Relaxed structures from a DFT study of the reaction SbH3(g) → SbH2* + H* (dissociative adsorption) at neighbouring atoms of two dimers in one row (bare Ge and bare Ge) on clean Si(001)-2×1

They can include metastable forms and reference structures, such as a clean host or a free molecule. Learned potentials proposed many of the starting structures, and made any amorphous part.

A slab (Ge2H35SbSi110), relaxed in r2SCAN+rVV10 with the first 64 atoms held:
148
Lattice="15.3748 0 0 0 15.3748 0 0 0 25" pbc="T T F"
H 1.922 0.789 6
H 5.766 0.789 6
H 9.609 0.789 6
H 13.453 0.789 6
H 1.922 3.055 6
H 5.766 3.055 6
H 9.609 3.055 6
H 13.453 3.055 6
H 1.922 4.633 6
H 5.766 4.633 6
H 9.609 4.633 6
H 13.453 4.633 6
H 1.922 6.899 6
H 5.766 6.899 6
H 9.609 6.899 6
H 13.453 6.899 6
H 1.922 8.476 6
H 5.766 8.476 6
H 9.609 8.476 6
H 13.453 8.476 6
H 1.922 10.742 6
H 5.766 10.742 6
H 9.609 10.742 6
H 13.453 10.742 6
H 1.922 12.32 6
H 5.766 12.32 6
H 9.609 12.32 6
H 13.453 12.32 6
H 1.922 14.586 6
H 5.766 14.586 6
H 9.609 14.586 6
H 13.453 14.586 6
Si 1.922 1.922 6.968
Si 5.766 1.922 6.968
Si 9.609 1.922 6.968
Si 13.453 1.922 6.968
Si 1.922 5.766 6.968
Si 5.766 5.766 6.968
Si 9.609 5.766 6.968
Si 13.453 5.766 6.968
Si 1.922 9.609 6.968
Si 5.766 9.609 6.968
Si 9.609 9.609 6.968
Si 13.453 9.609 6.968
Si 1.922 13.453 6.968
Si 5.766 13.453 6.968
Si 9.609 13.453 6.968
Si 13.453 13.453 6.968
Si 0 1.922 8.327
Si 3.844 1.922 8.327
Si 7.687 1.922 8.327
Si 11.531 1.922 8.327
Si 0 5.766 8.327
Si 3.844 5.766 8.327
Si 7.687 5.766 8.327
Si 11.531 5.766 8.327
Si 0 9.609 8.327
Si 3.844 9.609 8.327
Si 7.687 9.609 8.327
Si 11.531 9.609 8.327
Si 0 13.453 8.327
Si 3.844 13.453 8.327
Si 7.687 13.453 8.327
Si 11.531 13.453 8.327
Si 3.891 0 9.675
Si 7.65 -0.001 9.679
Si 11.567 0.003 9.695
Si 15.34 0.001 9.694
Si 3.87 3.84 9.684
Si 7.646 3.845 9.691
Si 11.569 3.845 9.676
Si 15.33 3.842 9.67
Si 3.887 7.687 9.671
Si 7.652 7.69 9.676
Si 11.573 7.688 9.69
Si 15.341 7.688 9.69
Si 3.877 11.533 9.689
Si 7.659 11.525 9.706
Si 11.569 11.527 9.682
Si 15.332 11.533 9.672
Si 1.901 3.841 10.94
Si 9.618 3.842 10.947
Si 1.939 7.69 10.938
Si 9.606 7.708 10.945
Si 1.904 11.534 10.94
Si 1.941 15.373 10.94
Si 9.633 11.521 10.978
Si 9.6 15.367 10.952
Si 5.751 3.828 11.139
Si 13.454 3.835 11.118
Si 5.767 7.693 11.119
Si 5.756 11.541 11.149
Si 13.456 11.543 11.121
Si 5.767 15.368 11.126
Si 13.454 -0.001 11.157
Si 13.459 7.694 11.153
Si 9.612 5.783 12.25
Si 1.919 1.92 12.268
Si 9.606 1.924 12.278
Si 1.918 5.766 12.261
Si 1.921 9.611 12.265
Si 9.599 9.586 12.32
Si 1.922 13.454 12.272
Si 9.601 13.456 12.283
Si 5.758 1.905 12.546
Si 13.471 5.747 12.527
Si 5.726 5.765 12.512
Si 5.743 9.606 12.534
Si 13.467 9.635 12.539
Si 13.45 1.933 12.551
Si 13.444 13.445 12.554
Si 5.777 13.466 12.559
Si 7.754 5.76 13.73
Si 3.735 1.804 13.803
Si 7.775 1.781 13.813
Si 0.104 2.03 13.802
Si 11.421 2.026 13.806
Si 0.109 5.651 13.8
Si 11.446 5.65 13.766
Si 3.725 5.876 13.798
Si 3.73 9.505 13.799
Si 0.11 9.73 13.802
Si 7.758 9.653 13.77
Si 11.47 9.782 13.831
Si 0.103 13.339 13.802
Si 11.42 13.339 13.813
Si 7.817 13.523 13.778
Si 3.743 13.565 13.801
Si 2.859 3.838 14.532
Si 8.685 3.785 14.527
Si 0.979 7.691 14.529
Si 10.763 7.719 14.547
Si 2.865 11.538 14.544
Si 0.98 15.371 14.536
Si 10.535 15.364 14.528
Ge 8.377 7.692 14.987
Ge 8.405 11.57 15.042
Si 10.903 3.854 15.249
Si 8.312 15.34 15.225
Si 0.637 3.841 15.26
Si 3.204 7.692 15.257
Si 0.637 11.535 15.27
Si 10.894 11.56 15.31
Si 3.204 15.37 15.264
H 5.577 11.752 16.394
H 8.03 7.63 16.477
Sb 7.037 11.717 17.31
H 6.938 10.007 17.424

A slab (Ge2H35SbSi110), relaxed in r2SCAN+rVV10 with the first 64 atoms held:
148
Lattice="15.3748 0 0 0 15.3748 0 0 0 25" pbc="T T F"
H 1.922 0.789 6
H 5.766 0.789 6
H 9.609 0.789 6
H 13.453 0.789 6
H 1.922 3.055 6
H 5.766 3.055 6
H 9.609 3.055 6
H 13.453 3.055 6
H 1.922 4.633 6
H 5.766 4.633 6
H 9.609 4.633 6
H 13.453 4.633 6
H 1.922 6.899 6
H 5.766 6.899 6
H 9.609 6.899 6
H 13.453 6.899 6
H 1.922 8.476 6
H 5.766 8.476 6
H 9.609 8.476 6
H 13.453 8.476 6
H 1.922 10.742 6
H 5.766 10.742 6
H 9.609 10.742 6
H 13.453 10.742 6
H 1.922 12.32 6
H 5.766 12.32 6
H 9.609 12.32 6
H 13.453 12.32 6
H 1.922 14.586 6
H 5.766 14.586 6
H 9.609 14.586 6
H 13.453 14.586 6
Si 1.922 1.922 6.968
Si 5.766 1.922 6.968
Si 9.609 1.922 6.968
Si 13.453 1.922 6.968
Si 1.922 5.766 6.968
Si 5.766 5.766 6.968
Si 9.609 5.766 6.968
Si 13.453 5.766 6.968
Si 1.922 9.609 6.968
Si 5.766 9.609 6.968
Si 9.609 9.609 6.968
Si 13.453 9.609 6.968
Si 1.922 13.453 6.968
Si 5.766 13.453 6.968
Si 9.609 13.453 6.968
Si 13.453 13.453 6.968
Si 0 1.922 8.327
Si 3.844 1.922 8.327
Si 7.687 1.922 8.327
Si 11.531 1.922 8.327
Si 0 5.766 8.327
Si 3.844 5.766 8.327
Si 7.687 5.766 8.327
Si 11.531 5.766 8.327
Si 0 9.609 8.327
Si 3.844 9.609 8.327
Si 7.687 9.609 8.327
Si 11.531 9.609 8.327
Si 0 13.453 8.327
Si 3.844 13.453 8.327
Si 7.687 13.453 8.327
Si 11.531 13.453 8.327
Si 3.902 0.003 9.677
Si 7.673 0.002 9.687
Si 11.587 0.001 9.688
Si 15.35 0.001 9.691
Si 3.862 3.842 9.682
Si 7.625 3.846 9.681
Si 11.548 3.843 9.681
Si 15.321 3.841 9.672
Si 3.9 7.686 9.677
Si 7.659 7.689 9.681
Si 11.576 7.69 9.69
Si 15.352 7.69 9.685
Si 3.866 11.533 9.682
Si 7.652 11.52 9.701
Si 11.561 11.527 9.687
Si 15.322 11.534 9.676
Si 1.95 -0.001 10.94
Si 1.894 3.842 10.938
Si 9.582 3.831 10.94
Si 1.947 7.69 10.939
Si 1.897 11.536 10.94
Si 9.616 7.691 10.953
Si 9.618 11.499 10.979
Si 9.636 15.36 10.957
Si 5.786 0.009 11.129
Si 5.735 3.843 11.138
Si 13.437 3.83 11.118
Si 5.78 7.686 11.135
Si 13.469 7.704 11.14
Si 5.744 11.537 11.133
Si 13.446 11.551 11.133
Si 13.471 15.369 11.154
Si 9.549 5.761 12.25
Si 1.92 1.922 12.267
Si 9.6 1.917 12.283
Si 1.921 5.765 12.261
Si 1.922 9.612 12.264
Si 9.598 9.567 12.339
Si 9.655 13.436 12.269
Si 1.92 13.455 12.271
Si 5.763 1.924 12.549
Si 13.454 1.928 12.549
Si 5.755 5.762 12.544
Si 13.496 5.756 12.501
Si 5.743 9.616 12.532
Si 13.472 9.634 12.54
Si 5.755 13.466 12.53
Si 13.428 13.454 12.573
Si 11.462 5.776 13.715
Si 7.799 13.431 13.733
Si 3.736 1.816 13.802
Si 11.427 1.838 13.812
Si 0.106 2.029 13.804
Si 7.781 2.045 13.816
Si 0.115 5.654 13.802
Si 7.779 5.665 13.786
Si 3.732 5.874 13.797
Si 3.731 9.509 13.798
Si 0.114 9.733 13.803
Si 7.75 9.659 13.779
Si 11.487 9.806 13.847
Si 0.099 13.346 13.801
Si 11.396 13.449 13.826
Si 3.74 13.568 13.801
Si 8.703 0.039 14.532
Si 2.85 3.844 14.534
Si 10.462 3.832 14.54
Si 0.983 7.695 14.53
Si 2.862 11.54 14.543
Si 0.988 15.372 14.537
Si 10.686 7.775 14.574
Ge 8.292 7.674 14.976
Ge 8.475 11.551 15.066
Si 10.916 15.356 15.185
Si 3.215 0.003 15.263
Si 0.627 3.842 15.266
Si 8.248 3.867 15.267
Si 3.208 7.691 15.252
Si 0.636 11.541 15.267
Si 10.952 11.61 15.268
H 5.625 11.624 16.395
H 7.988 7.657 16.478
Sb 7.08 11.771 17.306
H 7.101 10.078 17.579

A slab (Ge2H35SbSi110), relaxed in r2SCAN+rVV10 with the first 64 atoms held:
148
Lattice="15.3748 0 0 0 15.3748 0 0 0 25" pbc="T T F"
H 1.922 0.789 6
H 5.766 0.789 6
H 9.609 0.789 6
H 13.453 0.789 6
H 1.922 3.055 6
H 5.766 3.055 6
H 9.609 3.055 6
H 13.453 3.055 6
H 1.922 4.633 6
H 5.766 4.633 6
H 9.609 4.633 6
H 13.453 4.633 6
H 1.922 6.899 6
H 5.766 6.899 6
H 9.609 6.899 6
H 13.453 6.899 6
H 1.922 8.476 6
H 5.766 8.476 6
H 9.609 8.476 6
H 13.453 8.476 6
H 1.922 10.742 6
H 5.766 10.742 6
H 9.609 10.742 6
H 13.453 10.742 6
H 1.922 12.32 6
H 5.766 12.32 6
H 9.609 12.32 6
H 13.453 12.32 6
H 1.922 14.586 6
H 5.766 14.586 6
H 9.609 14.586 6
H 13.453 14.586 6
Si 1.922 1.922 6.968
Si 5.766 1.922 6.968
Si 9.609 1.922 6.968
Si 13.453 1.922 6.968
Si 1.922 5.766 6.968
Si 5.766 5.766 6.968
Si 9.609 5.766 6.968
Si 13.453 5.766 6.968
Si 1.922 9.609 6.968
Si 5.766 9.609 6.968
Si 9.609 9.609 6.968
Si 13.453 9.609 6.968
Si 1.922 13.453 6.968
Si 5.766 13.453 6.968
Si 9.609 13.453 6.968
Si 13.453 13.453 6.968
Si 0 1.922 8.327
Si 3.844 1.922 8.327
Si 7.687 1.922 8.327
Si 11.531 1.922 8.327
Si 0 5.766 8.327
Si 3.844 5.766 8.327
Si 7.687 5.766 8.327
Si 11.531 5.766 8.327
Si 0 9.609 8.327
Si 3.844 9.609 8.327
Si 7.687 9.609 8.327
Si 11.531 9.609 8.327
Si 0 13.453 8.327
Si 3.844 13.453 8.327
Si 7.687 13.453 8.327
Si 11.531 13.453 8.327
Si 3.9 0.003 9.676
Si 7.672 0.001 9.685
Si 11.589 0 9.686
Si 15.353 0.001 9.687
Si 3.862 3.843 9.685
Si 7.628 3.845 9.686
Si 11.545 3.842 9.686
Si 15.315 3.842 9.678
Si 3.903 7.685 9.678
Si 7.667 7.688 9.686
Si 11.581 7.689 9.688
Si 15.356 7.687 9.685
Si 3.863 11.532 9.683
Si 7.642 11.528 9.69
Si 11.555 11.53 9.684
Si 15.316 11.533 9.679
Si 1.95 0.001 10.939
Si 1.892 3.843 10.939
Si 1.951 7.687 10.939
Si 1.895 11.532 10.94
Si 9.583 3.846 10.954
Si 9.628 7.694 10.958
Si 9.601 11.515 10.958
Si 9.636 15.37 10.952
Si 5.785 0.012 11.125
Si 5.738 3.846 11.142
Si 13.43 3.834 11.13
Si 5.784 7.679 11.135
Si 13.475 7.69 11.137
Si 5.744 11.531 11.133
Si 13.435 11.539 11.137
Si 13.477 15.373 11.146
Si 1.921 1.922 12.267
Si 9.605 1.92 12.282
Si 1.923 5.765 12.266
Si 9.572 5.771 12.271
Si 1.923 9.609 12.266
Si 9.605 9.604 12.297
Si 9.645 13.442 12.262
Si 1.921 13.454 12.267
Si 5.763 1.923 12.549
Si 13.472 5.756 12.527
Si 5.75 9.606 12.533
Si 13.467 9.615 12.538
Si 5.745 13.467 12.521
Si 13.452 1.923 12.553
Si 5.769 5.762 12.555
Si 13.448 13.454 12.558
Si 7.785 13.45 13.726
Si 3.736 1.817 13.802
Si 11.427 1.816 13.815
Si 0.107 2.027 13.804
Si 7.782 2.041 13.818
Si 0.11 5.654 13.803
Si 7.799 5.676 13.797
Si 11.44 5.794 13.758
Si 3.738 5.874 13.8
Si 3.736 9.502 13.799
Si 7.775 9.608 13.76
Si 11.446 9.616 13.79
Si 0.111 9.721 13.801
Si 0.107 13.346 13.802
Si 11.417 13.521 13.805
Si 3.736 13.567 13.801
Si 8.713 0.045 14.534
Si 2.851 3.846 14.536
Si 10.493 3.817 14.542
Si 0.989 7.688 14.533
Si 2.862 11.534 14.537
Si 0.993 15.373 14.538
Ge 8.347 7.66 15.018
Si 10.792 7.691 14.96
Ge 8.4 11.538 15.034
Si 10.843 11.557 14.952
Si 10.927 15.362 15.241
Si 3.219 0.003 15.265
Si 0.628 3.841 15.265
Si 8.277 3.859 15.254
Si 3.213 7.688 15.258
Si 0.637 11.533 15.261
H 7.829 7.676 16.462
H 5.687 11.703 16.566
Sb 7.203 11.764 17.377
H 7.175 10.065 17.599
